Relaxed surfaces of Ba3Nb4RuLiO15 (P-1)

Miller indices refer to the conventional cell with roughly a = 8.9 Å, b = 8.0 Å, c = 9.5 Å, alpha = 90.0°, beta = 104.1°, gamma = 77.0°. A slab's termination, or an adsorbate's site, needn't be the most stable one. Unless it was free, the lattice is the bulk crystal's, which may come from another functional.

A (001) slab (12 Ba, 4 Li, 16 Nb, 60 O and 4 Ru atoms), relaxed in r2SCAN:
96
Lattice="8.1395 0 0 1.9328 8.5968 0 0 0 33.7835" pbc="T T F"
Ba 3.006 3.939 7.956
O 4.788 8.332 8.431
O 4.91 2.392 8.484
O 1.094 2.193 8.616
O 9.125 8.487 8.563
Li 5.253 0.481 8.78
Ru 1.006 0.135 8.978
O 2.929 6.66 9.124
O 7.092 6.834 9.3
O 4.956 4.907 9.535
Nb 5.175 6.772 9.548
O 9.141 4.809 9.633
Nb 9.111 6.846 9.592
Nb 4.996 2.753 10.29
Nb 0.796 2.955 10.315
O 3.052 3.082 10.476
O 7.065 3.061 10.528
O 0.925 0.962 10.729
O 5.08 0.98 10.739
O 4.99 7.104 11.306
O 9.119 7.105 11.352
Ba 3.034 5.439 12.261
O 1.009 3.18 12.393
O 5.067 3.162 12.44
Ba 7.038 5.518 12.376
Ba 2.992 0.905 12.545
Ba 6.998 0.889 12.651
O 2.917 7.849 13.535
O 6.955 7.874 13.486
O 5.057 5.329 14.024
O 9.152 5.392 14.079
O 3.022 3.303 14.335
O 7.148 3.364 14.311
Nb 0.9 3.436 14.365
Nb 4.949 3.527 14.395
O 5.162 1.505 14.933
O 0.983 1.554 14.997
Nb 2.875 8.038 15.324
Nb 6.841 8.166 15.292
O 4.937 8.208 15.448
O 9.033 8.174 15.474
Li 5.128 5.844 15.888
O 3.09 6.064 15.852
O 7.181 6.362 15.92
Ru 9.207 6.139 15.961
O 0.993 4.067 16.326
O 5.087 3.869 16.35
Ba 7.054 2.016 16.883
Ba 3.032 2.065 16.901
O 4.999 0.211 17.433
O 0.953 0.013 17.457
Ru 2.811 6.539 17.823
O 4.837 6.315 17.863
O 8.928 6.614 17.931
Li 6.89 6.834 17.895
O 2.985 4.503 18.31
O 7.081 4.469 18.335
Nb 5.177 4.512 18.491
Nb 9.144 4.64 18.459
O 0.963 2.527 18.786
O 4.923 2.575 18.851
Nb 1.046 0.645 19.418
Nb 5.136 0.554 19.389
O 7.063 0.778 19.448
O 2.938 0.716 19.472
O 2.866 7.286 19.704
O 6.961 7.349 19.759
O 9.101 4.829 20.248
O 5.063 4.803 20.297
Ba 3.088 3.192 21.133
Ba 7.093 3.176 21.239
O 5.019 0.919 21.343
O 0.938 0.901 21.391
Ba 4.98 7.16 21.408
Ba 8.984 7.239 21.523
O 2.9 5.573 22.431
O 7.028 5.573 22.478
O 5.005 3.101 23.045
O 1.021 3.119 23.054
O 3.02 1.02 23.256
O 7.033 0.999 23.307
Nb 1.15 1.126 23.469
Nb 5.09 1.328 23.494
Nb 2.908 5.831 24.191
Nb 6.843 5.906 24.235
O 7.062 7.77 24.249
O 2.877 7.869 24.15
O 4.926 5.843 24.483
O 9.089 6.018 24.659
Ru 0.94 3.945 24.805
Li 4.833 3.6 25.004
O 0.852 1.888 25.168
O 2.893 4.191 25.22
O 5.175 1.689 25.299
O 7.23 4.346 25.353
Ba 7.08 0.142 25.828

A (010) slab (12 Ba, 4 Li, 16 Nb, 60 O and 4 Ru atoms), relaxed in r2SCAN with the first 45 atoms held:
96
Lattice="8.8114 0 0 -2.2015 9.0107 0 0 0 31.8646" pbc="T T F"
Ba 1.475 4.788 12.466
O 0.271 7.694 12.569
O 0.609 1.109 12.739
O -0.785 3.596 13.108
Li -1.968 8.18 13.242
Nb 7.743 1.824 13.41
O 6.31 6.305 13.4
O 5.808 2.175 13.594
Nb 4.545 6.723 13.637
O 4.887 8.645 13.597
O 4.198 4.726 13.929
Nb 3.85 2.73 14.222
O 3.508 0.808 14.261
O 2.588 7.278 14.264
Nb 0.653 7.629 14.448
O 2.085 3.148 14.458
Li 1.552 1.272 14.617
O 0.369 5.857 14.75
O -1.025 8.344 15.12
O 8.124 1.759 15.289
Ba 6.921 4.665 15.393
O 4.832 6.742 15.829
Ba 5.718 0.325 15.885
O 4.504 2.917 16.036
Ba 2.358 5.058 16.375
O 1.149 7.974 16.555
O 1.799 1.419 16.656
O 0.102 3.76 17.1
Ru -0.801 8.482 17.137
Nb -0.086 1.978 17.264
O -1.548 6.605 17.345
O 5.967 8.863 17.489
Nb 5.345 6.926 17.639
O 6.662 2.311 17.668
O 5.09 4.948 17.894
Nb 4.835 2.97 18.149
O 3.519 7.584 18.119
O 4.213 1.032 18.298
O 2.917 3.29 18.443
Nb 1.456 7.917 18.524
Ru 2.17 1.413 18.65
O 1.267 6.135 18.688
O -0.429 8.476 19.131
O 0.221 1.921 19.233
Ba -0.989 4.837 19.413
O 2.685 6.104 7.874
Ba 0.245 4.773 8.465
O -0.158 0.771 8.64
O 7.093 3.072 8.746
O -0.762 7.346 8.715
O 5.383 6.172 9.228
Ru 6.119 7.94 9.349
Nb 6.857 1.428 9.416
Nb 3.39 6.382 9.449
O 4.096 8.411 9.377
O 4.818 1.844 9.705
O 3.247 4.406 9.92
Nb 3.1 2.483 10.32
O 1.139 2.82 10.264
O 1.703 7.029 10.258
O 2.381 0.587 10.351
Nb -0.256 7.442 10.52
Ru 0.371 0.975 10.663
O -0.527 5.627 10.783
O 6.639 8.004 11.197
O 7.227 1.549 11.269
Ba 5.994 4.503 11.424
O 3.932 6.517 11.847
Ba 2.667 9.01 11.968
O 3.533 2.68 12.07
Ba 6.652 0.543 19.884
O 5.347 3.134 19.928
O 5.569 6.978 19.913
O 2.064 8.185 20.485
Ba 3.364 5.019 20.605
O 2.416 1.632 20.661
O 0.92 4.121 21.072
Li -0.099 8.752 21.082
Nb 0.725 2.291 21.322
O 0.151 0.138 21.523
O 7.543 2.427 21.457
O -0.472 6.814 21.476
Nb 6.56 7.231 21.624
O 6.313 5.073 21.797
Nb 6.017 3.332 22.364
Nb 2.246 8.183 22.384
O 5.909 0.288 22.633
O 4.219 3.156 22.591
O 2.419 6.427 22.901
Li 2.976 1.849 22.989
O 1.072 2.359 23.145
O 0.779 8.955 23.112
Ba 0.159 5.121 23.358
O 6.074 7.255 23.377
Ba 8.016 0.71 23.986
O 6.861 3.251 23.978

A (101) slab (12 Ba, 4 Li, 16 Nb, 60 O and 4 Ru atoms), relaxed in r2SCAN with the first 40 atoms held:
96
Lattice="8.1395 0 0 1.9261 14.0984 0 0 0 27.4724" pbc="T T F"
Ru 9.007 7.04 11.455
O 5.138 11.625 11.493
O 6.983 7.022 11.592
O 9.114 11.614 11.601
Li 4.934 7.203 11.699
Ba 5.12 2.321 11.996
Ba 1.103 2.352 11.954
O 7.17 4.176 12.236
O 3.005 13.409 12.186
O 7.125 13.45 12.196
O 3.078 4.147 12.288
Nb 9.011 13.476 12.325
Nb 4.926 13.538 12.404
O 9.092 8.868 12.501
O 4.992 9.021 12.629
O 3.134 1.067 13.228
O 7.202 1.064 13.329
Ba 7.033 10.776 13.341
O 0.931 6.415 13.386
Ba 3.026 10.802 13.375
O 4.999 6.413 13.488
O 5.067 12.557 14.086
O 9.107 12.71 14.214
Nb 5.133 8.04 14.312
O 5.054 3.333 14.427
Nb 9.187 8.102 14.39
O 0.962 3.304 14.479
O 2.934 8.128 14.519
O 7.054 8.169 14.53
Ba 3.013 5.159 14.719
Ba 7.029 5.128 14.761
Li 3.198 0.276 15.016
O 1.149 0.457 15.123
O 9.084 9.964 15.114
O 4.921 9.953 15.223
Ru 7.265 0.439 15.26
O 5.243 0.629 15.384
Nb 0.941 2.315 15.982
Nb 4.918 2.441 16.007
O 2.967 11.788 16.007
O 3.062 0.202 7.701
O 7.042 0.032 7.831
Ba 3.009 12.669 8.48
O 5.006 10.983 8.844
O 9.063 10.876 8.938
Nb 3.226 1.441 9.02
Nb 7.27 1.398 9.024
O 0.998 1.329 9.088
O 5.106 1.517 9.12
O 7.114 6.276 9.163
Ba 7.046 12.643 9.188
O 2.885 3.308 9.526
O 7.162 3.307 9.455
O 9.228 7.996 9.625
Li 3.124 7.992 9.771
O 5.252 8.218 9.859
Ru 7.238 8.031 9.95
Nb 4.912 10.062 10.423
O 3.129 0.344 10.547
O 5.019 4.944 10.497
Nb 7.147 4.928 10.49
O 1.04 5.121 10.549
O 3.009 9.839 10.547
Nb 9.039 9.886 10.455
O 7.123 0.475 10.67
Nb 3.141 4.926 10.685
O 7.055 10.007 10.695
O 2.936 6.79 11.165
O 7.094 2.324 16.144
O 2.99 2.421 16.112
O 9.08 6.979 16.064
O 5.004 7.185 16.139
O 7.058 11.696 16.132
Nb 5.146 11.574 16.27
Nb 9.131 11.699 16.283
O 5.23 4.235 16.841
O 4.803 13.445 16.895
Ru 2.83 13.683 16.853
O 8.957 13.612 17.11
Li 6.905 14.044 17.249
O 0.956 4.015 17.29
Ba 3.135 8.803 17.489
Ba 6.983 8.779 17.554
O 2.986 5.759 17.743
Nb 0.926 6.016 17.692
O 0.995 1.372 17.844
O 7.154 5.871 17.849
O 5.033 10.683 17.831
O 9.167 10.704 17.757
O 4.968 1.731 17.956
Nb 4.954 5.866 18.08
Ba 6.954 3.001 18.702
Ba 2.997 2.948 18.762
O 1.081 7.386 18.848
O 5.052 7.556 18.81
O 4.991 4.695 19.487
